Relaxed structures from a DFT study of N at the coincidence interface of Mo(110) with TiN(001)

They can include metastable forms and reference structures, such as a clean host or a free molecule. Learned potentials proposed many of the starting structures, and made any amorphous part.

A periodic cell (Mo70N41Ti40), relaxed in r2SCAN with the first 32 atoms held:
151
Lattice="8.1857 0 0 1.819 10.29 0 0 0 22.2019" pbc="T T T"
N 4.09 0.006 18.455
N 6.087 2.063 18.514
N 3.911 8.24 18.514
N 8.182 0.006 18.633
Ti 6.169 0.065 18.627
Ti 4.034 2.012 18.583
Ti 6.021 4.099 18.626
Ti 3.978 6.204 18.626
Ti 5.964 8.291 18.583
Ti 3.829 10.238 18.627
N 2.019 2.012 18.674
Ti 8.172 2.114 18.725
N 4.009 4.093 18.707
N 8.087 4.115 18.713
Ti 1.993 4.153 18.685
N 1.911 6.188 18.713
N 5.989 6.21 18.707
Ti 8.005 6.15 18.685
Ti 1.826 8.189 18.725
N 7.979 8.291 18.674
Mo 4.085 3.926 20.912
Mo 5.914 6.377 20.912
Mo 2.296 1.406 21.02
Mo 7.702 8.897 21.02
Mo 7.676 1.219 21.227
Mo 5.025 1.287 21.184
Mo 6.89 3.856 21.203
Mo 3.109 6.447 21.203
Mo 4.973 9.016 21.184
Mo 2.322 9.084 21.227
Mo 1.296 3.853 21.275
Mo 8.702 6.45 21.275
Mo 4.085 0.013 1.066
Mo 3.173 2.612 1.113
Mo 5.875 2.586 1.097
Mo 4.994 5.157 1.095
Mo 4.113 7.732 1.104
Mo 6.816 7.704 1.114
Mo 1.365 0.054 1.16
Mo 0.454 2.56 1.172
Mo 2.298 5.153 1.151
Mo 7.69 5.165 1.15
Mo 9.534 7.757 1.172
Mo 8.623 10.263 1.162
Mo 4.09 3.88 3.349
Mo 2.279 1.303 3.353
Mo 4.982 1.308 3.358
Mo 7.706 1.308 3.365
Mo 1.352 3.875 3.362
Mo 6.8 3.881 3.356
Mo 3.182 6.452 3.356
Mo 5.892 6.455 3.354
Mo 8.63 6.457 3.365
Mo 2.274 9.024 3.369
Mo 4.994 9.021 3.356
Mo 7.697 9.03 3.358
Mo 1.352 0.026 5.575
Mo 4.061 0.037 5.595
Mo 6.799 0.011 5.574
Mo 3.171 2.61 5.603
Mo 5.889 2.6 5.558
Mo 8.637 2.588 5.561
Mo 2.267 5.176 5.565
Mo 4.986 5.171 5.598
Mo 7.702 5.174 5.562
Mo 4.086 7.747 5.574
Mo 6.798 7.734 5.599
Mo 9.526 7.749 5.573
Mo 7.686 1.275 7.745
Mo 1.314 3.935 7.746
Mo 5.031 1.329 7.807
Mo 4.093 3.916 7.834
Mo 6.871 3.905 7.77
Mo 5.895 6.439 7.834
Mo 3.103 6.464 7.768
Mo 8.641 6.508 7.798
Mo 4.954 9.01 7.849
Mo 7.7 9.02 7.799
Mo 2.273 9.066 7.809
Mo 2.257 1.393 7.87
Mo 6.416 0.139 9.975
N 2.006 1.902 9.964
Mo 8.221 2.434 9.971
Mo 2.235 4.555 10.026
Mo 1.641 7.838 10.004
Mo 6.248 8.277 10.036
Mo 3.638 10.054 9.975
Mo 4.019 2.06 10.093
Mo 5.763 4.092 10.107
Mo 7.819 5.805 10.101
Mo 4.247 6.295 10.076
Ti 2.008 2.049 12.044
Ti 3.917 8.234 12.138
Ti 8.014 8.206 12.126
Ti 1.828 10.262 12.113
Ti 5.937 10.271 12.082
N 4.052 2.038 12.234
Ti 6.112 2.049 12.152
N 8.161 2.05 12.188
N 1.975 4.105 12.224
Ti 4 4.13 12.221
Ti 8.11 4.099 12.188
Ti 1.906 6.163 12.177
Ti 6.013 6.172 12.225
N 1.858 8.201 12.198
N 5.98 8.238 12.214
N 3.871 10.283 12.177
N 7.991 10.283 12.178
N 6.047 4.099 12.264
N 8.047 6.146 12.264
N 3.967 6.192 12.255
Ti 4.048 2.043 14.309
N 2.005 2.054 14.313
N 6.104 2.051 14.295
Ti 8.156 2.052 14.314
Ti 6.051 4.103 14.348
N 8.103 4.111 14.349
N 1.915 6.166 14.348
Ti 3.964 6.184 14.348
Ti 1.862 8.222 14.308
N 3.913 8.233 14.293
Ti 5.969 8.243 14.307
N 8.01 8.226 14.318
N 1.825 10.284 14.286
Ti 3.863 10.286 14.293
N 5.919 10.287 14.253
Ti 7.973 10.288 14.291
Ti 1.966 4.111 14.367
N 4.006 4.114 14.358
N 6.008 6.173 14.363
Ti 8.048 6.164 14.356
Ti 4.091 0.003 16.439
Ti 0.003 0.001 16.481
N 2.044 0.003 16.451
N 6.144 0 16.451
Ti 6.106 2.049 16.456
Ti 1.992 2.051 16.509
N 4.046 2.056 16.455
N 8.145 2.054 16.487
N 1.954 4.114 16.53
Ti 3.996 4.111 16.526
N 6.053 4.118 16.5
Ti 8.105 4.106 16.508
Ti 1.903 6.185 16.509
N 3.954 6.176 16.499
Ti 6.011 6.181 16.533
N 8.053 6.178 16.528
N 1.861 8.238 16.487
Ti 3.9 8.244 16.458
N 5.96 8.236 16.455
Ti 8.015 8.242 16.515

A periodic cell (Mo70N41Ti40), relaxed in r2SCAN with the first 32 atoms held:
151
Lattice="8.1857 0 0 1.819 10.29 0 0 0 22.2019" pbc="T T T"
N 4.09 0.006 18.455
N 6.087 2.063 18.514
N 3.911 8.24 18.514
N 8.182 0.006 18.633
Ti 6.169 0.065 18.627
Ti 4.034 2.012 18.583
Ti 6.021 4.099 18.626
Ti 3.978 6.204 18.626
Ti 5.964 8.291 18.583
Ti 3.829 10.238 18.627
N 2.019 2.012 18.674
Ti 8.172 2.114 18.725
N 4.009 4.093 18.707
N 8.087 4.115 18.713
Ti 1.993 4.153 18.685
N 1.911 6.188 18.713
N 5.989 6.21 18.707
Ti 8.005 6.15 18.685
Ti 1.826 8.189 18.725
N 7.979 8.291 18.674
Mo 4.085 3.926 20.912
Mo 5.914 6.377 20.912
Mo 2.296 1.406 21.02
Mo 7.702 8.897 21.02
Mo 7.676 1.219 21.227
Mo 5.025 1.287 21.184
Mo 6.89 3.856 21.203
Mo 3.109 6.447 21.203
Mo 4.973 9.016 21.184
Mo 2.322 9.084 21.227
Mo 1.296 3.853 21.275
Mo 8.702 6.45 21.275
Mo 3.181 2.592 1.114
Mo 5.884 2.569 1.101
Mo 5.002 5.138 1.097
Mo 4.122 7.711 1.097
Mo 6.825 7.685 1.11
Mo 5.912 10.284 1.068
Mo 1.371 0.034 1.161
Mo 0.461 2.54 1.173
Mo 2.307 5.132 1.151
Mo 7.699 5.143 1.153
Mo 9.544 7.736 1.172
Mo 8.63 10.243 1.16
Mo 2.298 1.264 3.353
Mo 5.001 1.269 3.359
Mo 7.719 1.271 3.372
Mo 1.371 3.836 3.361
Mo 4.108 3.838 3.353
Mo 6.816 3.841 3.361
Mo 3.196 6.413 3.355
Mo 5.91 6.416 3.35
Mo 8.646 6.416 3.363
Mo 2.29 8.989 3.367
Mo 5.015 8.984 3.353
Mo 7.717 8.99 3.353
Mo 0.47 2.526 5.558
Mo 3.197 2.547 5.594
Mo 5.9 2.55 5.593
Mo 2.302 5.108 5.562
Mo 5.01 5.119 5.6
Mo 7.734 5.114 5.556
Mo 1.361 7.695 5.56
Mo 4.11 7.689 5.568
Mo 6.824 7.684 5.597
Mo 8.641 10.247 5.591
Mo 3.199 10.26 5.586
Mo 5.92 10.258 5.57
Mo 1.335 3.774 7.739
Mo 3.132 6.435 7.748
Mo 7.74 1.217 7.799
Mo 2.312 1.252 7.806
Mo 5.04 1.252 7.826
Mo 6.919 3.83 7.766
Mo 5.944 6.373 7.83
Mo 8.701 6.416 7.76
Mo 4.974 8.928 7.84
Mo 7.726 8.942 7.815
Mo 2.281 8.997 7.802
Mo 4.089 3.878 7.918
Mo 6.36 0.183 9.975
Mo 3.753 1.999 9.987
Mo 8.353 2.401 9.995
N 3.944 4.107 10.021
Mo 1.98 4.644 10.01
Mo 4.282 6.414 10.036
Mo 1.633 7.89 10.031
Mo 3.601 10.095 9.972
Mo 5.985 4.142 10.143
Mo 7.751 6.049 10.131
Mo 6.197 8.344 10.082
Ti 4.077 0.047 12.075
Ti 8.173 0.021 12.097
Ti 1.988 2.081 12.134
Ti 6.093 2.081 12.118
Ti 3.97 4.149 12.12
Ti 3.891 8.255 12.115
N 2.019 0.014 12.177
N 6.14 0.041 12.183
N 4.029 2.089 12.196
N 8.147 2.091 12.186
Ti 8.096 4.142 12.2
N 1.949 4.154 12.233
Ti 1.893 6.207 12.2
N 3.95 6.205 12.248
Ti 5.983 6.213 12.233
N 1.837 8.247 12.201
N 5.951 8.287 12.231
Ti 7.99 8.262 12.176
N 6.032 4.129 12.274
N 8.023 6.202 12.287
Ti 2.029 0.013 14.284
N 4.081 0.028 14.255
Ti 6.135 0.034 14.288
N 8.175 0.021 14.286
N 1.989 2.077 14.308
Ti 4.03 2.074 14.313
N 6.086 2.079 14.281
Ti 8.139 2.078 14.304
N 3.99 4.136 14.345
Ti 6.034 4.128 14.348
Ti 1.847 8.254 14.31
N 3.899 8.253 14.293
Ti 5.951 8.272 14.312
N 7.993 8.258 14.331
Ti 1.951 4.137 14.374
N 8.086 4.136 14.354
N 1.901 6.196 14.352
Ti 3.947 6.201 14.364
N 5.99 6.198 14.364
Ti 8.034 6.191 14.368
N 2.035 0.014 16.448
Ti 4.086 0.015 16.441
N 6.137 0.015 16.449
Ti 8.179 0.015 16.489
Ti 1.986 2.062 16.499
N 4.04 2.069 16.455
Ti 6.096 2.063 16.457
N 8.137 2.066 16.487
N 1.946 4.126 16.53
Ti 3.989 4.124 16.532
N 6.043 4.13 16.498
Ti 8.096 4.118 16.507
Ti 1.896 6.196 16.509
N 3.946 6.187 16.502
Ti 6.001 6.194 16.53
N 8.045 6.191 16.534
N 5.951 8.249 16.457
N 1.854 8.251 16.489
Ti 3.891 8.256 16.46
Ti 8.008 8.257 16.508

A periodic cell (Mo70N41Ti40), relaxed in r2SCAN with the first 32 atoms held:
151
Lattice="8.1857 0 0 1.819 10.29 0 0 0 22.2019" pbc="T T T"
N 4.09 0.006 18.455
N 6.087 2.063 18.514
N 3.911 8.24 18.514
N 8.182 0.006 18.633
Ti 6.169 0.065 18.627
Ti 4.034 2.012 18.583
Ti 6.021 4.099 18.626
Ti 3.978 6.204 18.626
Ti 5.964 8.291 18.583
Ti 3.829 10.238 18.627
N 2.019 2.012 18.674
Ti 8.172 2.114 18.725
N 4.009 4.093 18.707
N 8.087 4.115 18.713
Ti 1.993 4.153 18.685
N 1.911 6.188 18.713
N 5.989 6.21 18.707
Ti 8.005 6.15 18.685
Ti 1.826 8.189 18.725
N 7.979 8.291 18.674
Mo 4.085 3.926 20.912
Mo 5.914 6.377 20.912
Mo 2.296 1.406 21.02
Mo 7.702 8.897 21.02
Mo 7.676 1.219 21.227
Mo 5.025 1.287 21.184
Mo 6.89 3.856 21.203
Mo 3.109 6.447 21.203
Mo 4.973 9.016 21.184
Mo 2.322 9.084 21.227
Mo 1.296 3.853 21.275
Mo 8.702 6.45 21.275
Mo 4.09 0.008 1.067
Mo 3.178 2.605 1.114
Mo 5.882 2.581 1.1
Mo 5 5.151 1.099
Mo 4.117 7.724 1.1
Mo 6.821 7.698 1.114
Mo 1.37 0.048 1.161
Mo 0.458 2.554 1.173
Mo 2.303 5.146 1.154
Mo 7.695 5.159 1.153
Mo 9.541 7.75 1.173
Mo 8.628 10.256 1.159
Mo 2.287 1.29 3.351
Mo 4.993 1.297 3.356
Mo 7.718 1.293 3.373
Mo 1.362 3.864 3.363
Mo 4.098 3.866 3.357
Mo 6.812 3.866 3.362
Mo 3.186 6.438 3.362
Mo 5.9 6.44 3.357
Mo 8.636 6.44 3.363
Mo 2.281 9.012 3.373
Mo 5.005 9.006 3.357
Mo 7.711 9.015 3.351
Mo 1.37 0.013 5.591
Mo 4.09 0.007 5.557
Mo 6.809 0.001 5.591
Mo 0.463 2.573 5.566
Mo 3.186 2.593 5.592
Mo 5.91 2.579 5.58
Mo 7.724 5.148 5.58
Mo 2.274 5.157 5.58
Mo 4.999 5.152 5.598
Mo 4.088 7.726 5.581
Mo 6.812 7.711 5.592
Mo 9.535 7.732 5.566
Mo 7.697 1.249 7.805
Mo 2.315 1.329 7.758
Mo 5.002 1.351 7.844
Mo 1.331 3.825 7.81
Mo 4.088 3.913 7.834
Mo 6.892 3.873 7.774
Mo 3.107 6.433 7.775
Mo 5.909 6.391 7.832
Mo 8.667 6.484 7.812
Mo 4.994 8.953 7.843
Mo 7.684 8.977 7.757
Mo 2.302 9.06 7.807
N 8.185 0.002 9.784
Mo 6.129 0.161 9.993
Mo 8.377 2.43 9.969
Mo 1.623 7.873 9.969
Mo 3.874 10.145 9.994
Mo 3.733 2.084 10.06
Mo 5.735 4.027 10.085
Mo 2.184 4.536 10.097
Mo 7.819 5.759 10.095
Mo 4.264 6.269 10.084
Mo 6.273 8.218 10.055
Ti 8.184 0.005 11.931
Ti 4.091 0.005 12.088
Ti 6.081 2.059 12.143
Ti 3.919 8.24 12.14
N 2.032 0.006 12.184
N 6.15 0.003 12.184
Ti 1.997 2.088 12.154
N 4.023 2.06 12.219
N 8.148 2.054 12.157
Ti 3.992 4.143 12.22
Ti 8.101 4.101 12.181
Ti 1.899 6.2 12.179
Ti 6.008 6.158 12.217
N 1.853 8.248 12.158
N 5.978 8.24 12.216
Ti 8.004 8.211 12.153
N 1.959 4.147 12.267
N 6.039 4.093 12.252
N 3.962 6.207 12.252
N 8.042 6.153 12.266
Ti 2.03 0.001 14.29
N 4.091 0.005 14.256
Ti 6.151 0.009 14.291
N 8.183 0.005 14.281
N 1.997 2.065 14.317
Ti 4.038 2.053 14.307
N 6.094 2.059 14.285
Ti 8.145 2.052 14.302
Ti 6.042 4.106 14.345
Ti 3.956 6.196 14.345
Ti 1.854 8.248 14.299
N 3.906 8.242 14.285
Ti 5.961 8.248 14.305
N 8.002 8.236 14.316
Ti 1.956 4.129 14.362
N 3.999 4.124 14.361
N 8.092 4.118 14.351
N 1.908 6.183 14.351
N 6.001 6.177 14.36
Ti 8.044 6.172 14.363
N 2.039 0.007 16.448
Ti 4.089 0.006 16.438
N 6.141 0.005 16.448
Ti 8.183 0.006 16.492
Ti 1.986 2.054 16.501
N 4.043 2.062 16.455
Ti 6.104 2.053 16.452
N 8.141 2.058 16.483
N 1.95 4.12 16.529
Ti 3.994 4.116 16.533
N 6.049 4.122 16.498
Ti 8.1 4.11 16.51
Ti 1.899 6.191 16.511
N 3.95 6.18 16.497
Ti 6.006 6.186 16.533
N 8.049 6.182 16.529
N 1.858 8.245 16.483
Ti 3.895 8.249 16.452
N 5.955 8.24 16.454
Ti 8.013 8.248 16.501

A periodic cell (Mo70N41Ti40), relaxed in r2SCAN with the first 32 atoms held:
151
Lattice="8.1857 0 0 1.819 10.29 0 0 0 22.2019" pbc="T T T"
N 4.09 0.006 18.455
N 6.087 2.063 18.514
N 3.911 8.24 18.514
N 8.182 0.006 18.633
Ti 6.169 0.065 18.627
Ti 4.034 2.012 18.583
Ti 6.021 4.099 18.626
Ti 3.978 6.204 18.626
Ti 5.964 8.291 18.583
Ti 3.829 10.238 18.627
N 2.019 2.012 18.674
Ti 8.172 2.114 18.725
N 4.009 4.093 18.707
N 8.087 4.115 18.713
Ti 1.993 4.153 18.685
N 1.911 6.188 18.713
N 5.989 6.21 18.707
Ti 8.005 6.15 18.685
Ti 1.826 8.189 18.725
N 7.979 8.291 18.674
Mo 4.085 3.926 20.912
Mo 5.914 6.377 20.912
Mo 2.296 1.406 21.02
Mo 7.702 8.897 21.02
Mo 7.676 1.219 21.227
Mo 5.025 1.287 21.184
Mo 6.89 3.856 21.203
Mo 3.109 6.447 21.203
Mo 4.973 9.016 21.184
Mo 2.322 9.084 21.227
Mo 1.296 3.853 21.275
Mo 8.702 6.45 21.275
Mo 4.09 0.015 1.069
Mo 3.178 2.612 1.114
Mo 5.88 2.588 1.099
Mo 4.999 5.159 1.095
Mo 4.117 7.731 1.101
Mo 6.82 7.705 1.113
Mo 1.369 0.055 1.162
Mo 0.459 2.56 1.173
Mo 2.303 5.153 1.154
Mo 7.694 5.165 1.153
Mo 9.539 7.757 1.174
Mo 8.628 10.264 1.162
Mo 2.292 1.304 3.356
Mo 4.993 1.31 3.359
Mo 7.716 1.311 3.375
Mo 1.362 3.879 3.365
Mo 4.099 3.88 3.357
Mo 6.811 3.883 3.357
Mo 3.187 6.454 3.359
Mo 5.902 6.457 3.358
Mo 8.637 6.46 3.364
Mo 2.284 9.027 3.374
Mo 5.006 9.022 3.357
Mo 7.71 9.034 3.357
Mo 1.377 0.03 5.588
Mo 4.097 0.034 5.59
Mo 6.809 0.023 5.58
Mo 0.472 2.596 5.562
Mo 3.194 2.603 5.601
Mo 5.901 2.601 5.591
Mo 2.274 5.176 5.571
Mo 4.998 5.179 5.593
Mo 7.716 5.17 5.579
Mo 6.806 7.737 5.6
Mo 4.096 7.751 5.575
Mo 9.53 7.751 5.57
Mo 7.788 1.286 7.75
Mo 6.905 3.925 7.745
Mo 2.327 1.313 7.813
Mo 1.338 3.854 7.803
Mo 4.067 3.969 7.817
Mo 5.897 6.435 7.848
Mo 3.094 6.461 7.757
Mo 8.648 6.501 7.809
Mo 7.704 9.026 7.779
Mo 2.261 9.059 7.798
Mo 5.087 1.424 7.88
Mo 4.96 8.981 7.854
N 5.983 2.016 9.92
Mo 3.701 2.07 10.02
Mo 8.3 2.457 9.954
Mo 1.663 7.889 10.01
Mo 6.276 8.233 10.029
Mo 3.608 10.161 9.96
Mo 8.257 10.284 9.996
Mo 5.754 4.114 10.062
Mo 2.225 4.49 10.097
Mo 7.867 5.755 10.095
Mo 4.181 6.3 10.09
Ti 6.094 2.045 12.009
Ti 1.979 2.077 12.087
Ti 3.909 8.241 12.147
Ti 8.004 8.202 12.142
Ti 1.821 10.281 12.125
Ti 5.89 10.272 12.088
N 2.025 -0.001 12.164
N 4.033 2.044 12.182
N 8.126 2.064 12.177
Ti 3.994 4.13 12.223
N 6.035 4.089 12.246
Ti 8.104 4.104 12.203
Ti 1.898 6.178 12.22
Ti 6.009 6.163 12.211
N 1.856 8.214 12.2
N 5.971 8.234 12.2
N 7.96 10.285 12.172
N 1.96 4.128 12.266
N 8.041 6.149 12.263
N 3.959 6.201 12.252
N 4.087 0 14.243
Ti 2.034 0.003 14.275
Ti 6.137 0.012 14.289
N 8.179 0.001 14.286
Ti 4.037 2.044 14.306
N 1.995 2.058 14.307
N 6.089 2.055 14.281
Ti 8.138 2.058 14.318
Ti 3.96 6.186 14.342
Ti 1.854 8.232 14.309
N 3.906 8.238 14.29
Ti 5.959 8.243 14.3
N 8.001 8.233 14.32
Ti 1.959 4.115 14.361
N 3.997 4.115 14.355
Ti 6.038 4.096 14.357
N 8.09 4.115 14.352
N 1.907 6.172 14.361
N 6 6.171 14.357
Ti 8.037 6.167 14.362
N 2.038 0.005 16.445
Ti 4.09 0.005 16.432
N 6.138 0.002 16.449
Ti 8.178 0.005 16.476
Ti 6.1 2.05 16.46
Ti 1.988 2.052 16.507
N 4.043 2.058 16.453
N 8.139 2.055 16.489
N 1.95 4.115 16.53
Ti 3.993 4.112 16.521
N 6.049 4.118 16.5
Ti 8.098 4.106 16.503
Ti 1.899 6.187 16.511
N 3.95 6.177 16.497
Ti 6.005 6.183 16.528
N 8.048 6.18 16.531
N 1.857 8.24 16.489
Ti 3.895 8.246 16.457
N 5.955 8.238 16.453
Ti 8.011 8.245 16.509

A periodic cell (Mo70N41Ti40), relaxed in r2SCAN with the first 32 atoms held:
151
Lattice="8.1857 0 0 1.819 10.29 0 0 0 22.2019" pbc="T T T"
N 4.09 0.006 18.455
N 6.087 2.063 18.514
N 3.911 8.24 18.514
N 8.182 0.006 18.633
Ti 6.169 0.065 18.627
Ti 4.034 2.012 18.583
Ti 6.021 4.099 18.626
Ti 3.978 6.204 18.626
Ti 5.964 8.291 18.583
Ti 3.829 10.238 18.627
N 2.019 2.012 18.674
Ti 8.172 2.114 18.725
N 4.009 4.093 18.707
N 8.087 4.115 18.713
Ti 1.993 4.153 18.685
N 1.911 6.188 18.713
N 5.989 6.21 18.707
Ti 8.005 6.15 18.685
Ti 1.826 8.189 18.725
N 7.979 8.291 18.674
Mo 4.085 3.926 20.912
Mo 5.914 6.377 20.912
Mo 2.296 1.406 21.02
Mo 7.702 8.897 21.02
Mo 7.676 1.219 21.227
Mo 5.025 1.287 21.184
Mo 6.89 3.856 21.203
Mo 3.109 6.447 21.203
Mo 4.973 9.016 21.184
Mo 2.322 9.084 21.227
Mo 1.296 3.853 21.275
Mo 8.702 6.45 21.275
Mo 4.09 0.007 1.067
Mo 3.176 2.605 1.116
Mo 5.879 2.58 1.102
Mo 4.999 5.151 1.1
Mo 4.118 7.724 1.103
Mo 6.821 7.697 1.116
Mo 1.37 0.048 1.161
Mo 0.456 2.554 1.176
Mo 2.302 5.145 1.154
Mo 7.696 5.159 1.154
Mo 9.542 7.748 1.176
Mo 8.627 10.255 1.161
Mo 2.285 1.29 3.354
Mo 4.995 1.298 3.358
Mo 7.714 1.294 3.373
Mo 1.36 3.863 3.372
Mo 4.097 3.866 3.36
Mo 6.805 3.868 3.364
Mo 3.191 6.434 3.364
Mo 5.9 6.439 3.361
Mo 8.636 6.44 3.372
Mo 2.283 9.009 3.373
Mo 5.001 9.004 3.358
Mo 7.712 9.014 3.353
Mo 1.365 0.007 5.586
Mo 4.089 0.006 5.568
Mo 6.811 0.006 5.587
Mo 3.189 2.591 5.602
Mo 5.897 2.582 5.578
Mo 8.637 2.579 5.572
Mo 7.716 5.148 5.583
Mo 2.28 5.156 5.583
Mo 4.998 5.152 5.614
Mo 4.1 7.721 5.579
Mo 6.807 7.711 5.602
Mo 9.544 7.724 5.572
Mo 7.694 1.26 7.809
Mo 2.212 1.358 7.752
Mo 1.332 3.844 7.803
Mo 6.878 3.867 7.786
Mo 3.118 6.437 7.786
Mo 8.664 6.462 7.805
Mo 7.784 8.945 7.752
Mo 2.302 9.046 7.809
Mo 4.95 1.218 7.878
Mo 4.092 3.881 7.858
Mo 5.904 6.423 7.858
Mo 5.042 9.087 7.878
N 4.091 0.009 9.665
Mo 6.361 0.145 9.937
Mo 3.637 10.156 9.94
Mo 8.377 2.416 9.992
Mo 1.623 7.886 9.991
Mo 6.236 8.15 10.048
Mo 3.762 2.153 10.052
Mo 5.759 4.045 10.093
Mo 2.117 4.54 10.114
Mo 7.883 5.756 10.112
Mo 4.237 6.253 10.093
Ti 4.09 0.005 11.881
Ti 8.182 0.005 12.053
Ti 1.992 2.08 12.143
Ti 6.099 2.06 12.135
Ti 3.899 8.241 12.133
Ti 8.006 8.22 12.142
N 2.046 0.003 12.152
N 6.133 0.007 12.15
N 4.03 2.044 12.202
N 8.148 2.07 12.179
Ti 3.994 4.135 12.22
Ti 8.097 4.108 12.222
Ti 1.901 6.193 12.22
Ti 6.004 6.166 12.219
N 1.85 8.231 12.179
N 5.968 8.256 12.201
N 1.96 4.142 12.271
N 6.038 4.098 12.257
N 3.96 6.202 12.257
N 8.038 6.159 12.27
N 4.09 0.006 14.238
Ti 6.135 0.012 14.287
N 8.182 0.005 14.268
Ti 4.037 2.042 14.305
N 1.996 2.061 14.313
N 6.093 2.06 14.281
Ti 8.146 2.054 14.296
Ti 6.038 4.107 14.346
Ti 3.96 6.194 14.346
Ti 1.851 8.247 14.294
N 3.906 8.241 14.281
N 8.002 8.24 14.311
Ti 5.961 8.259 14.304
Ti 3.863 10.288 14.287
Ti 1.961 4.124 14.364
N 3.999 4.119 14.36
N 8.091 4.12 14.361
N 1.907 6.182 14.361
N 5.999 6.183 14.36
Ti 8.037 6.178 14.364
N 2.041 0.006 16.445
Ti 4.089 0.006 16.444
N 6.139 0.006 16.445
Ti 8.183 0.006 16.48
Ti 1.989 2.052 16.499
N 4.044 2.059 16.452
Ti 6.101 2.051 16.451
N 8.141 2.058 16.483
N 1.95 4.12 16.532
Ti 3.992 4.115 16.528
N 6.048 4.123 16.499
Ti 8.101 4.109 16.51
Ti 1.897 6.192 16.511
N 3.95 6.18 16.499
Ti 6.006 6.188 16.529
N 8.048 6.183 16.531
N 1.857 8.245 16.482
N 5.954 8.242 16.451
Ti 3.897 8.25 16.451
Ti 8.009 8.251 16.499

A periodic cell (Mo70N41Ti40), relaxed in r2SCAN with the first 32 atoms held:
151
Lattice="8.1857 0 0 1.819 10.29 0 0 0 22.2019" pbc="T T T"
N 4.09 0.006 18.455
N 6.087 2.063 18.514
N 3.911 8.24 18.514
N 8.182 0.006 18.633
Ti 6.169 0.065 18.627
Ti 4.034 2.012 18.583
Ti 6.021 4.099 18.626
Ti 3.978 6.204 18.626
Ti 5.964 8.291 18.583
Ti 3.829 10.238 18.627
N 2.019 2.012 18.674
Ti 8.172 2.114 18.725
N 4.009 4.093 18.707
N 8.087 4.115 18.713
Ti 1.993 4.153 18.685
N 1.911 6.188 18.713
N 5.989 6.21 18.707
Ti 8.005 6.15 18.685
Ti 1.826 8.189 18.725
N 7.979 8.291 18.674
Mo 4.085 3.926 20.912
Mo 5.914 6.377 20.912
Mo 2.296 1.406 21.02
Mo 7.702 8.897 21.02
Mo 7.676 1.219 21.227
Mo 5.025 1.287 21.184
Mo 6.89 3.856 21.203
Mo 3.109 6.447 21.203
Mo 4.973 9.016 21.184
Mo 2.322 9.084 21.227
Mo 1.296 3.853 21.275
Mo 8.702 6.45 21.275
Mo 3.185 2.582 1.116
Mo 5.889 2.559 1.105
Mo 2.313 5.122 1.149
Mo 5.008 5.128 1.096
Mo 4.126 7.702 1.098
Mo 6.828 7.675 1.111
Mo 5.916 10.276 1.066
Mo 1.375 0.023 1.164
Mo 0.465 2.53 1.174
Mo 7.704 5.135 1.154
Mo 9.549 7.726 1.173
Mo 8.634 10.234 1.158
Mo 2.306 1.248 3.357
Mo 5.013 1.251 3.36
Mo 7.73 1.256 3.373
Mo 1.377 3.819 3.37
Mo 4.12 3.82 3.358
Mo 6.827 3.824 3.361
Mo 3.208 6.396 3.355
Mo 5.92 6.397 3.355
Mo 8.658 6.397 3.361
Mo 2.298 8.972 3.363
Mo 5.023 8.967 3.354
Mo 7.728 8.972 3.353
Mo 0.473 2.505 5.569
Mo 3.218 2.524 5.603
Mo 5.93 2.523 5.599
Mo 2.313 5.082 5.56
Mo 5.033 5.083 5.6
Mo 7.742 5.083 5.585
Mo 1.371 7.665 5.568
Mo 4.117 7.663 5.565
Mo 6.841 7.657 5.593
Mo 3.201 10.234 5.575
Mo 5.936 10.234 5.573
Mo 8.643 10.219 5.593
Mo 8.752 6.385 7.73
Mo 2.306 1.215 7.792
Mo 7.735 1.159 7.766
Mo 1.428 3.729 7.756
Mo 4.16 3.795 7.845
Mo 6.968 3.851 7.845
Mo 3.157 6.346 7.766
Mo 5.919 6.378 7.828
Mo 4.958 8.901 7.79
Mo 2.291 8.955 7.803
Mo 5.029 1.204 7.858
Mo 7.722 8.883 7.853
N 7.993 4.192 9.918
Mo 6.39 0.127 9.995
Mo 3.724 2.076 10.005
Mo 8.378 2.196 10.022
Mo 2.092 4.638 10.005
Mo 7.668 6.216 10.04
Mo 1.675 7.867 10.041
Mo 3.623 10.133 9.991
Mo 5.68 4.133 10.067
Mo 4.273 6.404 10.073
Mo 6.083 8.422 10.097
Ti 8.088 4.165 12.042
Ti 8.164 0.029 12.129
Ti 4.063 0.068 12.12
Ti 1.978 2.112 12.138
Ti 6.056 2.094 12.129
Ti 3.953 4.182 12.143
N 2.012 0.037 12.191
N 6.128 0.052 12.18
N 4.005 2.104 12.194
N 8.12 2.107 12.196
N 6.024 4.145 12.22
N 1.922 4.179 12.216
Ti 1.894 6.225 12.198
Ti 5.977 6.227 12.22
N 1.831 8.263 12.205
Ti 3.879 8.28 12.178
N 5.935 8.311 12.239
Ti 7.985 8.272 12.173
N 3.943 6.235 12.265
N 8.011 6.209 12.256
Ti 2.017 0.034 14.299
N 4.072 0.04 14.266
Ti 6.127 0.043 14.288
N 8.165 0.037 14.297
N 1.978 2.095 14.311
Ti 4.021 2.093 14.3
N 6.074 2.092 14.275
Ti 8.122 2.104 14.301
Ti 6.028 4.138 14.336
N 8.073 4.149 14.331
N 3.981 4.15 14.338
N 1.889 6.208 14.349
Ti 1.836 8.263 14.317
N 3.89 8.267 14.308
Ti 5.945 8.28 14.313
N 7.985 8.264 14.329
Ti 1.932 4.154 14.355
Ti 3.94 6.21 14.362
N 5.983 6.207 14.355
Ti 8.027 6.193 14.379
Ti 4.081 0.023 16.44
Ti 6.094 2.071 16.45
N 2.03 0.022 16.455
N 6.132 0.021 16.45
Ti 8.174 0.024 16.487
Ti 1.977 2.073 16.501
N 4.033 2.077 16.452
N 8.131 2.074 16.485
N 1.941 4.133 16.524
Ti 3.985 4.129 16.53
N 6.04 4.136 16.493
Ti 8.09 4.124 16.511
Ti 1.889 6.199 16.504
N 3.942 6.192 16.501
Ti 5.998 6.197 16.523
N 8.04 6.196 16.533
N 1.849 8.257 16.493
Ti 3.886 8.262 16.46
N 5.947 8.255 16.458
Ti 8.003 8.261 16.504
